Relaxed structures: Pm-3n Nb3Pt(110) on R-3m KBiS2(10-14)

3 cells of Nb3Pt(110) on 3 of KBiS2(10-14), with [1-11] along [20-2-1]; the film is strained by −2.1% and −2.5% in the plane and +2.7% along its normal. The learned potential PET-MAD placed the film on the substrate, for up to three pairs of terminations. DFT then relaxed up to 6 Å on each side of the interface, with the rest of the substrate held and the rest of the film rigid, and the same atoms of each slab alone.

The interface (21 Bi, 21 K, 72 Nb, 24 Pt and 42 S atoms), relaxed in r2SCAN+rVV10:
180
Lattice="0 8.7516 0 -12.3236 0 0 0 0 48" pbc="T T F"
K -12.32 5.927 6.805
K -8.212 5.927 6.805
K -4.104 5.927 6.805
S -10.271 8.368 6.908
S -6.163 8.368 6.908
S -2.055 8.368 6.908
Bi -8.219 1.424 7.1
Bi -4.111 1.424 7.1
Bi -0.003 1.424 7.1
S -10.269 3.549 7.155
S -6.161 3.549 7.155
S -2.053 3.549 7.155
S -12.321 1.493 9.707
S -8.214 1.493 9.707
S -4.106 1.493 9.707
Bi -10.268 3.572 9.829
Bi -6.16 3.572 9.829
Bi -2.052 3.572 9.829
S -12.322 5.46 10.05
S -8.214 5.46 10.05
S -4.106 5.46 10.05
K -10.266 7.834 9.961
K -6.158 7.834 9.961
K -2.05 7.834 9.961
S -10.27 3.449 12.808
S -6.162 3.449 12.808
S -2.054 3.449 12.808
K -8.216 1.039 12.951
K -4.108 1.039 12.951
K 0 1.039 12.951
Bi -8.216 5.415 12.951
Bi -4.108 5.415 12.951
Bi 0 5.415 12.951
S -10.27 7.381 13.095
S -6.162 7.381 13.095
S -2.054 7.381 13.095
S -8.216 5.377 15.798
S -4.108 5.377 15.798
S 0 5.377 15.798
K -10.27 2.967 15.941
K -6.162 2.967 15.941
K -2.054 2.967 15.941
Bi -10.27 7.343 15.941
Bi -6.162 7.343 15.941
Bi -2.054 7.343 15.941
S -8.216 0.557 16.084
S -4.108 0.557 16.084
S 0 0.557 16.084
S -10.27 7.305 18.788
S -6.162 7.305 18.788
S -2.054 7.305 18.788
Bi -8.216 0.519 18.931
Bi -4.108 0.519 18.931
Bi 0 0.519 18.931
K -8.216 4.895 18.931
K -4.108 4.895 18.931
K 0 4.895 18.931
S -10.27 2.486 19.074
S -6.162 2.486 19.074
S -2.054 2.486 19.074
S -0.157 0.465 21.645
S -8.314 0.452 21.712
S -4.181 0.484 21.716
Bi -10.148 2.643 21.715
Bi -5.981 2.578 21.694
Bi -1.934 2.669 21.772
S -12.322 4.429 21.894
S -8.232 4.377 21.938
S -4.159 4.422 21.908
K -10.253 6.741 21.955
K -2.12 6.79 22.025
K -6.189 6.788 22.699
K -11.136 0.357 24.235
K -7.443 1.275 24.564
K -3.041 0.839 24.656
S -2.161 3.691 25.194
Bi -2.496 6.273 25.899
S -5.478 8.036 25.903
S -9.765 2.426 25.964
Bi -11.318 5.096 26.031
S -9.209 7.712 25.977
S -5.221 2.332 26.18
Bi -7.436 5.038 26.18
S -0.547 0.029 26.556
Nb -3.78 3.945 27.187
Nb -11.698 2.042 27.506
Nb -1.199 3.772 27.529
Nb -5.114 6.304 27.601
Nb -7.299 7.873 27.617
Nb -9.511 0.657 27.655
Nb -4.856 0.62 27.995
Nb -9.079 3.613 28.117
Nb -9.871 6.441 28.12
Nb -6.157 3.397 28.227
Nb -0.592 6.589 28.179
Nb -2.002 0.68 28.385
Pt -7.473 1.324 29.349
Pt -3.264 7.206 29.305
Pt -11.528 4.289 29.378
Pt -7.384 5.741 29.353
Pt -11.461 8.674 29.444
Pt -3.314 2.811 29.453
Nb -1.803 5.088 30.144
Nb -0.766 2.091 30.181
Nb -9.974 2.163 30.204
Nb -4.889 4.934 30.178
Nb -8.978 7.86 30.205
Nb -5.825 7.958 30.158
Nb -5.386 2.075 31.1
Nb -7.419 3.548 31.147
Nb -9.465 5.015 31.108
Nb -11.547 6.44 31.097
Nb -1.244 7.927 31.13
Nb -3.346 0.584 31.159
Nb -6.888 6.48 32.049
Nb -3.829 6.454 32.037
Nb -7.947 0.603 32.074
Nb -10.991 0.661 32.105
Nb -12.057 3.546 32.052
Nb -2.779 3.584 32.085
Pt -1.261 1.36 32.986
Pt -9.476 2.82 32.988
Pt -5.369 4.278 32.986
Pt -1.261 5.737 32.988
Pt -9.477 7.195 32.986
Pt -5.369 8.655 32.988
Nb -6.912 2.088 33.935
Nb -3.826 2.095 33.934
Nb -11.019 5.005 33.935
Nb -7.934 5.013 33.934
Nb -12.042 7.93 33.934
Nb -2.804 7.922 33.935
Nb -9.479 0.629 34.861
Nb -11.53 2.091 34.862
Nb -1.263 3.546 34.861
Nb -3.314 5.008 34.862
Nb -5.371 6.463 34.861
Nb -7.422 7.926 34.862
Nb -4.859 0.629 35.788
Nb -1.77 0.635 35.789
Nb -8.966 3.546 35.788
Nb -5.878 3.552 35.789
Nb -9.986 6.47 35.789
Nb -0.751 6.463 35.788
Pt -7.425 1.358 36.715
Pt -3.311 2.824 36.712
Pt -11.533 4.275 36.715
Pt -7.419 5.741 36.712
Pt -3.317 7.192 36.715
Pt -11.527 8.658 36.712
Nb -10.016 2.057 37.674
Nb -0.726 2.126 37.683
Nb -4.834 5.043 37.683
Nb -1.8 4.975 37.674
Nb -5.908 7.892 37.674
Nb -8.941 7.96 37.683
Nb -3.314 0.629 38.549
Nb -7.422 3.547 38.549
Nb -11.53 6.464 38.549
Nb -5.366 2.09 38.551
Nb -9.474 5.007 38.551
Nb -1.258 7.924 38.551
Nb -11.027 0.627 39.54
Nb -2.812 3.544 39.54
Nb -6.92 6.461 39.54
Nb -7.928 0.636 39.552
Nb -12.036 3.553 39.552
Nb -3.821 6.47 39.552
Pt -1.288 1.325 40.364
Pt -9.444 2.848 40.355
Pt -5.396 4.242 40.364
Pt -1.229 5.765 40.355
Pt -9.504 7.159 40.364
Pt -5.337 8.682 40.355
Nb -6.878 2.107 41.242
Nb -3.842 2.063 41.233
Nb -10.986 5.024 41.242
Nb -7.95 4.98 41.233
Nb -12.058 7.897 41.233
Nb -2.77 7.941 41.242

The strained slab of Pm-3n Nb3Pt(110) alone (72 Nb and 24 Pt atoms), relaxed in r2SCAN+rVV10:
96
Lattice="0 8.7516 0 -12.3236 0 0 0 0 26.88" pbc="T T F"
Nb -9.5 0.624 6.621
Nb -11.553 2.084 6.65
Nb -1.285 3.542 6.621
Nb -3.338 5.001 6.65
Nb -5.392 6.459 6.621
Nb -7.446 7.918 6.65
Nb -4.886 0.637 7.354
Nb -1.79 0.613 7.355
Nb -5.898 3.53 7.355
Nb -8.994 3.554 7.354
Nb -10.006 6.447 7.355
Nb -0.778 6.471 7.354
Pt -7.419 1.416 8.131
Pt -3.367 2.751 8.131
Pt -11.527 4.334 8.132
Pt -7.475 5.668 8.132
Pt -3.311 7.251 8.132
Pt -11.583 8.585 8.131
Nb -10.001 2.11 9.23
Nb -0.784 2.058 9.23
Nb -4.892 4.975 9.23
Nb -1.785 5.027 9.23
Nb -9 7.892 9.23
Nb -5.893 7.944 9.23
Nb -3.338 0.625 10.128
Nb -5.392 2.083 10.119
Nb -7.446 3.542 10.128
Nb -9.5 5 10.119
Nb -11.553 6.459 10.128
Nb -1.284 7.917 10.119
Nb -11.055 0.602 11.007
Nb -7.945 0.649 11.007
Nb -2.839 3.519 11.007
Nb -12.053 3.566 11.007
Nb -6.947 6.436 11.007
Nb -3.837 6.483 11.007
Pt -1.284 1.353 11.989
Pt -9.5 2.813 11.99
Pt -5.392 4.271 11.989
Pt -1.284 5.73 11.99
Pt -9.5 7.188 11.989
Pt -5.392 8.648 11.99
Nb -6.935 2.081 12.938
Nb -3.85 2.088 12.936
Nb -11.043 4.998 12.938
Nb -7.957 5.005 12.936
Nb -12.065 7.923 12.936
Nb -2.827 7.915 12.938
Nb -9.502 0.622 13.863
Nb -11.553 2.084 13.865
Nb -1.286 3.539 13.863
Nb -3.338 5.001 13.865
Nb -5.394 6.457 13.863
Nb -7.446 7.919 13.865
Nb -4.882 0.622 14.79
Nb -1.793 0.628 14.792
Nb -8.99 3.539 14.79
Nb -5.901 3.545 14.792
Nb -10.009 6.463 14.792
Nb -0.774 6.456 14.79
Pt -7.449 1.351 15.717
Pt -3.334 2.817 15.714
Pt -11.556 4.268 15.717
Pt -7.442 5.734 15.714
Pt -3.341 7.185 15.717
Pt -11.55 8.651 15.714
Nb -10.04 2.05 16.677
Nb -0.749 2.119 16.685
Nb -4.857 5.036 16.685
Nb -1.824 4.968 16.677
Nb -5.932 7.885 16.677
Nb -8.965 7.953 16.685
Nb -3.337 0.623 17.551
Nb -5.389 2.083 17.553
Nb -7.445 3.54 17.551
Nb -9.497 5 17.553
Nb -11.553 6.457 17.551
Nb -1.281 7.917 17.553
Nb -11.051 0.62 18.542
Nb -2.835 3.537 18.542
Nb -6.943 6.454 18.542
Nb -7.952 0.629 18.555
Nb -12.06 3.546 18.555
Nb -3.844 6.463 18.555
Pt -1.312 1.318 19.367
Pt -9.468 2.841 19.358
Pt -5.42 4.235 19.367
Pt -1.252 5.758 19.358
Pt -9.527 7.152 19.367
Pt -5.36 8.675 19.358
Nb -6.901 2.1 20.244
Nb -3.866 2.056 20.235
Nb -11.009 5.017 20.244
Nb -7.974 4.973 20.235
Nb -12.082 7.89 20.235
Nb -2.793 7.934 20.244

The interface (21 Bi, 21 K, 72 Nb, 24 Pt and 42 S atoms), relaxed in r2SCAN+rVV10:
180
Lattice="0 8.7516 0 -12.3236 0 0 0 0 48" pbc="T T F"
K -12.32 5.927 6.952
K -8.212 5.927 6.952
K -4.104 5.927 6.952
S -10.271 8.368 7.055
S -6.163 8.368 7.055
S -2.055 8.368 7.055
Bi -8.219 1.424 7.247
Bi -4.111 1.424 7.247
Bi -0.003 1.424 7.247
S -10.269 3.549 7.302
S -6.161 3.549 7.302
S -2.053 3.549 7.302
S -12.321 1.493 9.854
S -8.214 1.493 9.854
S -4.106 1.493 9.854
Bi -10.268 3.572 9.976
Bi -6.16 3.572 9.976
Bi -2.052 3.572 9.976
K -10.266 7.834 10.108
K -6.158 7.834 10.108
K -2.05 7.834 10.108
S -12.322 5.46 10.197
S -8.214 5.46 10.197
S -4.106 5.46 10.197
S -10.27 3.449 12.955
S -6.162 3.449 12.955
S -2.054 3.449 12.955
K -8.216 1.039 13.098
K -4.108 1.039 13.098
K 0 1.039 13.098
Bi -8.216 5.415 13.098
Bi -4.108 5.415 13.098
Bi 0 5.415 13.098
S -10.27 7.381 13.242
S -6.162 7.381 13.242
S -2.054 7.381 13.242
S -8.216 5.377 15.945
S -4.108 5.377 15.945
S 0 5.377 15.945
K -10.27 2.967 16.088
K -6.162 2.967 16.088
K -2.054 2.967 16.088
Bi -10.27 7.343 16.088
Bi -6.162 7.343 16.088
Bi -2.054 7.343 16.088
S -8.216 0.557 16.231
S -4.108 0.557 16.231
S 0 0.557 16.231
S -10.27 7.305 18.935
S -6.162 7.305 18.935
S -2.054 7.305 18.935
Bi -8.216 0.519 19.078
Bi -4.108 0.519 19.078
Bi 0 0.519 19.078
K -8.216 4.895 19.078
K -4.108 4.895 19.078
K 0 4.895 19.078
S -10.27 2.486 19.221
S -6.162 2.486 19.221
S -2.054 2.486 19.221
S -0.001 0.47 21.765
Bi -10.187 2.599 21.802
S -8.164 0.506 21.89
S -4.16 0.477 21.869
Bi -2.154 2.541 21.882
Bi -6.138 2.562 21.967
S -8.255 4.404 22.038
S -12.31 4.333 22.149
S -4.066 4.421 22.092
K -6.23 6.765 22.136
K -1.982 6.869 22.293
K -10.278 6.861 22.372
K -12.168 2.028 24.381
S -6.154 2.68 24.943
K -4.94 8.683 25.013
K -8.449 0.799 25.131
S -7.948 6.604 25.227
S -11.019 7.987 25.279
S -2.574 1.881 25.367
S -2.181 7.367 25.447
Bi -9.061 4.152 25.615
Bi -4.375 5.278 25.655
Bi -0.736 5.221 26.4
Nb -10.009 6.474 26.949
S -10.936 2.626 27.021
Nb -1.979 0.291 27.168
Nb -5.881 3.173 27.216
Nb -3.025 3.259 27.234
Nb -6.92 6.033 27.322
Nb -11.354 0.212 27.401
Pt -4.427 1.067 28.42
Pt -0.547 2.436 28.425
Pt -8.376 4.067 28.36
Pt -4.459 5.438 28.468
Pt -0.316 6.908 28.523
Pt -8.632 8.301 28.458
Nb -11.068 4.622 28.96
Nb -10.123 1.763 29.207
Nb -7.07 1.754 29.173
Nb -1.893 4.692 29.227
Nb -2.928 7.582 29.165
Nb -6.001 7.659 29.168
Nb -4.462 3.243 30.138
Nb -8.582 6.138 30.122
Nb -0.352 0.339 30.188
Nb -2.442 1.754 30.155
Nb -6.484 4.722 30.176
Nb -10.619 7.605 30.192
Nb -9.067 3.233 31.035
Nb -12.117 3.281 31.019
Nb -5.021 0.291 31.068
Nb -8.03 0.379 31.124
Nb -0.875 6.105 31.095
Nb -3.924 6.19 31.085
Pt -10.614 1.066 31.997
Pt -6.502 2.524 31.984
Pt -2.412 3.957 31.988
Pt -10.619 5.415 31.953
Pt -6.525 6.884 31.977
Pt -2.408 8.339 31.974
Nb -3.949 1.774 32.943
Nb -0.864 1.782 32.942
Nb -8.057 4.691 32.943
Nb -4.972 4.699 32.942
Nb -12.165 7.609 32.943
Nb -9.08 7.616 32.942
Nb -6.516 0.316 33.869
Nb -8.568 1.778 33.871
Nb -10.624 3.233 33.869
Nb -0.352 4.695 33.871
Nb -2.409 6.15 33.869
Nb -4.46 7.612 33.871
Nb -11.131 0.322 34.797
Nb -1.896 0.315 34.796
Nb -6.004 3.232 34.796
Nb -2.915 3.239 34.797
Nb -10.112 6.15 34.796
Nb -7.023 6.156 34.797
Pt -4.46 1.047 35.741
Pt -0.352 2.507 35.742
Pt -8.568 3.964 35.741
Pt -4.46 5.424 35.742
Pt -0.352 6.881 35.741
Pt -8.568 8.341 35.742
Nb -10.114 1.776 36.699
Nb -7.029 1.783 36.695
Nb -11.137 4.7 36.695
Nb -1.899 4.694 36.699
Nb -6.006 7.611 36.699
Nb -2.921 7.617 36.695
Nb -0.353 0.309 37.59
Nb -2.401 1.775 37.59
Nb -4.461 3.226 37.59
Nb -6.509 4.693 37.59
Nb -8.568 6.144 37.59
Nb -10.617 7.61 37.59
Nb -8.076 0.286 38.531
Nb -4.951 0.35 38.532
Nb -12.184 3.203 38.531
Nb -9.059 3.267 38.532
Nb -3.968 6.12 38.531
Nb -0.843 6.184 38.532
Pt -10.671 0.979 39.502
Pt -6.47 2.573 39.504
Pt -2.455 3.896 39.502
Pt -10.578 5.49 39.504
Pt -6.563 6.813 39.502
Pt -2.363 8.408 39.504
Nb -3.931 1.795 40.39
Nb -0.885 1.752 40.38
Nb -8.039 4.712 40.39
Nb -4.993 4.67 40.38
Nb -12.147 7.629 40.39
Nb -9.101 7.587 40.38
Nb -6.514 0.317 41.088
Nb -8.577 1.771 41.097
Nb -10.622 3.235 41.088
Nb -0.361 4.688 41.097
Nb -2.406 6.152 41.088
Nb -4.469 7.605 41.097

The strained slab of Pm-3n Nb3Pt(110) alone (72 Nb and 24 Pt atoms), relaxed in r2SCAN+rVV10:
96
Lattice="0 8.7516 0 -12.3236 0 0 0 0 26.88" pbc="T T F"
Nb -11.13 0.32 6.627
Nb -1.916 0.312 6.625
Nb -6.024 3.229 6.625
Nb -2.914 3.237 6.627
Nb -10.132 6.146 6.625
Nb -7.022 6.154 6.627
Pt -4.413 1.133 7.507
Pt -0.42 2.416 7.504
Pt -8.521 4.05 7.508
Pt -4.528 5.333 7.504
Pt -0.305 6.968 7.508
Pt -8.636 8.25 7.504
Nb -7.067 1.733 8.31
Nb -10.089 1.817 8.316
Nb -11.175 4.65 8.31
Nb -1.874 4.734 8.316
Nb -2.959 7.567 8.31
Nb -5.981 7.652 8.316
Nb -0.361 0.316 9.321
Nb -2.415 1.775 9.32
Nb -4.469 3.233 9.321
Nb -6.523 4.692 9.32
Nb -8.576 6.151 9.321
Nb -10.631 7.609 9.32
Nb -8.055 0.332 10.21
Nb -4.994 0.303 10.214
Nb -12.162 3.249 10.21
Nb -9.101 3.22 10.214
Nb -0.886 6.137 10.214
Nb -3.947 6.166 10.21
Pt -10.631 1.047 11.13
Pt -6.524 2.503 11.13
Pt -2.415 3.965 11.13
Pt -10.632 5.42 11.13
Pt -6.523 6.882 11.13
Pt -2.416 8.338 11.13
Nb -3.959 1.772 12.09
Nb -0.874 1.78 12.089
Nb -8.067 4.69 12.09
Nb -4.982 4.697 12.089
Nb -12.175 7.607 12.09
Nb -9.09 7.614 12.089
Nb -6.526 0.314 13.016
Nb -8.578 1.776 13.017
Nb -10.634 3.231 13.016
Nb -0.362 4.693 13.017
Nb -2.418 6.148 13.016
Nb -4.47 7.61 13.017
Nb -11.141 0.32 13.944
Nb -1.906 0.313 13.943
Nb -6.014 3.231 13.943
Nb -2.925 3.237 13.944
Nb -10.122 6.148 13.943
Nb -7.033 6.154 13.944
Pt -4.47 1.045 14.887
Pt -0.362 2.505 14.889
Pt -8.578 3.962 14.887
Pt -4.47 5.422 14.889
Pt -0.362 6.88 14.887
Pt -8.578 8.339 14.889
Nb -10.124 1.775 15.845
Nb -7.039 1.781 15.842
Nb -11.147 4.698 15.842
Nb -1.909 4.692 15.845
Nb -6.016 7.609 15.845
Nb -2.931 7.615 15.842
Nb -0.363 0.307 16.736
Nb -2.411 1.774 16.737
Nb -4.471 3.225 16.736
Nb -6.519 4.691 16.737
Nb -8.578 6.142 16.736
Nb -10.627 7.608 16.737
Nb -8.086 0.284 17.678
Nb -4.961 0.348 17.679
Nb -12.194 3.201 17.678
Nb -9.069 3.265 17.679
Nb -3.978 6.118 17.678
Nb -0.853 6.182 17.679
Pt -10.681 0.977 18.649
Pt -2.465 3.894 18.649
Pt -6.573 6.811 18.649
Pt -6.48 2.571 18.651
Pt -10.588 5.489 18.651
Pt -2.373 8.406 18.651
Nb -3.941 1.793 19.537
Nb -0.895 1.751 19.527
Nb -8.049 4.71 19.537
Nb -5.003 4.668 19.527
Nb -12.157 7.628 19.537
Nb -9.111 7.585 19.527
Nb -6.524 0.316 20.235
Nb -8.587 1.769 20.244
Nb -10.632 3.233 20.235
Nb -0.371 4.686 20.244
Nb -2.416 6.15 20.235
Nb -4.479 7.604 20.244

The interface (21 Bi, 21 K, 72 Nb, 24 Pt and 42 S atoms), relaxed in r2SCAN+rVV10:
180
Lattice="0 8.7516 0 -12.3236 0 0 0 0 48" pbc="T T F"
K -12.32 5.927 6.96
K -8.212 5.927 6.96
K -4.104 5.927 6.96
S -10.271 8.368 7.063
S -6.163 8.368 7.063
S -2.055 8.368 7.063
Bi -8.219 1.424 7.255
Bi -4.111 1.424 7.255
Bi -0.003 1.424 7.255
S -10.269 3.549 7.31
S -6.161 3.549 7.31
S -2.053 3.549 7.31
S -12.321 1.493 9.862
S -8.214 1.493 9.862
S -4.106 1.493 9.862
Bi -10.268 3.572 9.983
Bi -6.16 3.572 9.983
Bi -2.052 3.572 9.983
K -10.266 7.834 10.116
K -6.158 7.834 10.116
K -2.05 7.834 10.116
S -12.322 5.46 10.205
S -8.214 5.46 10.205
S -4.106 5.46 10.205
S -10.27 3.449 12.963
S -6.162 3.449 12.963
S -2.054 3.449 12.963
K -8.216 1.039 13.106
K -4.108 1.039 13.106
K 0 1.039 13.106
Bi -8.216 5.415 13.106
Bi -4.108 5.415 13.106
Bi 0 5.415 13.106
S -10.27 7.381 13.249
S -6.162 7.381 13.249
S -2.054 7.381 13.249
S -8.216 5.377 15.953
S -4.108 5.377 15.953
S 0 5.377 15.953
K -10.27 2.967 16.096
K -6.162 2.967 16.096
K -2.054 2.967 16.096
Bi -10.27 7.343 16.096
Bi -6.162 7.343 16.096
Bi -2.054 7.343 16.096
S -8.216 0.557 16.239
S -4.108 0.557 16.239
S 0 0.557 16.239
S -10.27 7.305 18.942
S -6.162 7.305 18.942
S -2.054 7.305 18.942
Bi -8.216 0.519 19.086
Bi -4.108 0.519 19.086
Bi 0 0.519 19.086
K -8.216 4.895 19.086
K -4.108 4.895 19.086
K 0 4.895 19.086
S -10.27 2.486 19.229
S -6.162 2.486 19.229
S -2.054 2.486 19.229
S -8.079 0.427 21.763
Bi -10.392 2.716 21.838
S -12.277 0.472 21.881
S -4.035 0.523 21.932
Bi -2.188 2.621 21.873
Bi -6.3 2.566 21.951
S -4.106 4.367 21.998
S -12.288 4.449 22.067
S -8.22 4.423 22.053
K -2.107 6.736 22.176
K -10.253 6.787 22.172
K -6.105 6.77 22.509
K -9.734 0.589 24.22
K -1.777 0.372 24.595
K -5.17 0.579 24.994
S -3.967 6.468 25.059
S -7.737 2.261 25.344
Bi -5.662 4.081 25.495
S -10.469 7.096 25.747
Bi -9.557 4.446 25.769
S -2.123 3.112 25.998
Bi -0.832 6.168 26.008
S -11.719 1.647 26.146
S -7.406 7.541 26.16
Pt -7.497 5.342 27.345
Pt -3.696 6.778 27.331
Pt -7.743 1.036 27.35
Pt -3.892 2.527 27.411
Pt -11.774 4.012 27.408
Pt -11.823 8.272 27.393
Nb -1.193 1.707 27.888
Nb -9.274 7.428 27.928
Nb -10.2 1.788 28.084
Nb -2.106 4.629 28.085
Nb -6.038 7.629 28.179
Nb -5.223 4.547 28.377
Nb -7.705 3.17 29.039
Nb -9.714 4.659 29.014
Nb -1.561 7.548 29
Nb -3.594 0.282 29.06
Nb -11.839 6.061 29.088
Nb -5.715 1.638 29.161
Nb -0.029 3.092 29.934
Nb -8.242 0.169 29.994
Nb -11.275 0.277 29.977
Nb -3.055 3.184 30.014
Nb -7.188 6.145 30.033
Nb -4.103 6.083 30.109
Pt -1.527 0.967 30.881
Pt -9.749 2.434 30.898
Pt -1.539 5.346 30.892
Pt -9.791 6.803 30.895
Pt -5.668 3.891 30.973
Pt -5.625 8.27 30.981
Nb -11.31 4.588 31.829
Nb -8.227 4.618 31.842
Nb -3.064 7.546 31.837
Nb -0.002 7.548 31.828
Nb -7.224 1.681 31.858
Nb -4.098 1.725 31.863
Nb -9.767 0.236 32.788
Nb -11.818 1.699 32.79
Nb -1.551 3.154 32.788
Nb -3.603 4.616 32.79
Nb -5.659 6.071 32.788
Nb -7.711 7.533 32.79
Nb -5.147 0.236 33.715
Nb -2.058 0.243 33.717
Nb -9.255 3.153 33.715
Nb -6.166 3.16 33.717
Nb -10.274 6.077 33.717
Nb -1.039 6.07 33.715
Pt -7.711 0.968 34.66
Pt -3.603 2.428 34.662
Pt -11.819 3.885 34.66
Pt -7.711 5.345 34.662
Pt -3.603 6.802 34.66
Pt -11.819 8.262 34.662
Nb -10.276 1.703 35.608
Nb -1.038 1.695 35.609
Nb -5.146 4.612 35.609
Nb -2.061 4.62 35.608
Nb -9.254 7.53 35.609
Nb -6.168 7.537 35.608
Nb -3.6 0.236 36.519
Nb -5.655 1.692 36.519
Nb -7.707 3.153 36.519
Nb -9.763 4.61 36.519
Nb -11.815 6.07 36.519
Nb -1.547 7.527 36.519
Nb -11.312 0.229 37.489
Nb -8.22 0.251 37.492
Nb -3.097 3.146 37.489
Nb -0.004 3.168 37.492
Nb -7.205 6.063 37.489
Nb -4.112 6.085 37.492
Pt -1.574 0.925 38.306
Pt -9.737 2.469 38.308
Pt -5.682 3.842 38.306
Pt -1.522 5.386 38.308
Pt -9.79 6.759 38.306
Pt -5.63 8.303 38.308
Nb -7.199 1.7 39.435
Nb -4.118 1.696 39.433
Nb -11.307 4.618 39.435
Nb -8.226 4.613 39.433
Nb -3.091 7.535 39.435
Nb -0.01 7.53 39.433
Nb -9.767 0.238 40.138
Nb -11.817 1.698 40.145
Nb -1.551 3.155 40.138
Nb -3.601 4.615 40.145
Nb -5.659 6.072 40.138
Nb -7.709 7.532 40.145
Nb -5.214 0.162 41.057
Nb -2.006 0.327 41.057
Nb -9.322 3.08 41.057
Nb -6.114 3.244 41.057
Nb -1.106 5.997 41.057
Nb -10.222 6.162 41.057

The strained slab of Pm-3n Nb3Pt(110) alone (72 Nb and 24 Pt atoms), relaxed in r2SCAN+rVV10:
96
Lattice="0 8.7516 0 -12.3236 0 0 0 0 26.88" pbc="T T F"
Pt -7.794 0.866 6.659
Pt -3.547 2.55 6.66
Pt -11.902 3.783 6.659
Pt -7.655 5.467 6.66
Pt -3.686 6.7 6.658
Pt -11.763 8.384 6.66
Nb -1.136 1.589 7.231
Nb -10.205 1.826 7.232
Nb -5.244 4.506 7.231
Nb -1.99 4.743 7.232
Nb -9.351 7.423 7.232
Nb -6.097 7.66 7.232
Nb -3.613 0.246 8.308
Nb -5.667 1.704 8.312
Nb -7.721 3.163 8.308
Nb -9.775 4.622 8.312
Nb -11.829 6.08 8.308
Nb -1.559 7.539 8.313
Nb -8.287 0.164 9.172
Nb -11.263 0.33 9.172
Nb -0.072 3.081 9.172
Nb -3.047 3.247 9.173
Nb -4.179 5.998 9.172
Nb -7.155 6.164 9.173
Pt -1.576 0.961 10.11
Pt -9.758 2.448 10.111
Pt -5.684 3.878 10.11
Pt -1.542 5.366 10.111
Pt -9.792 6.795 10.11
Pt -5.65 8.283 10.111
Nb -7.228 1.676 11.033
Nb -4.108 1.735 11.032
Nb -11.336 4.593 11.033
Nb -8.216 4.652 11.032
Nb -3.12 7.51 11.033
Nb 0 7.569 11.032
Nb -9.777 0.244 11.965
Nb -11.829 1.706 11.966
Nb -1.562 3.161 11.965
Nb -3.613 4.623 11.966
Nb -5.669 6.078 11.965
Nb -7.721 7.54 11.966
Nb -5.157 0.243 12.892
Nb -2.068 0.25 12.893
Nb -9.265 3.161 12.892
Nb -6.176 3.167 12.893
Nb -10.284 6.084 12.893
Nb -1.049 6.078 12.892
Pt -7.721 0.975 13.837
Pt -3.613 2.435 13.838
Pt -11.829 3.892 13.837
Pt -7.721 5.352 13.838
Pt -3.613 6.81 13.837
Pt -11.829 8.269 13.838
Nb -10.287 1.71 14.784
Nb -1.048 1.703 14.786
Nb -5.156 4.62 14.786
Nb -2.071 4.627 14.784
Nb -9.264 7.537 14.786
Nb -6.179 7.545 14.784
Nb -3.61 0.243 15.695
Nb -5.665 1.7 15.695
Nb -7.718 3.161 15.695
Nb -9.773 4.617 15.695
Nb -11.825 6.078 15.695
Nb -1.558 7.534 15.695
Nb -11.323 0.236 16.666
Nb -8.23 0.258 16.669
Nb -3.107 3.154 16.666
Nb -0.015 3.175 16.669
Nb -7.215 6.071 16.666
Nb -4.122 6.092 16.669
Pt -1.584 0.932 17.483
Pt -9.748 2.476 17.484
Pt -5.692 3.85 17.483
Pt -1.532 5.393 17.484
Pt -9.8 6.767 17.483
Pt -5.64 8.31 17.484
Nb -7.209 1.708 18.612
Nb -4.128 1.703 18.609
Nb -11.317 4.625 18.612
Nb -8.236 4.62 18.609
Nb -3.101 7.542 18.612
Nb -0.02 7.538 18.609
Nb -9.777 0.245 19.314
Nb -11.827 1.706 19.321
Nb -1.561 3.163 19.314
Nb -3.611 4.623 19.321
Nb -5.669 6.08 19.314
Nb -7.719 7.54 19.321
Nb -5.224 0.17 20.234
Nb -2.016 0.335 20.234
Nb -9.332 3.087 20.234
Nb -6.124 3.252 20.234
Nb -1.116 6.004 20.234
Nb -10.232 6.169 20.234
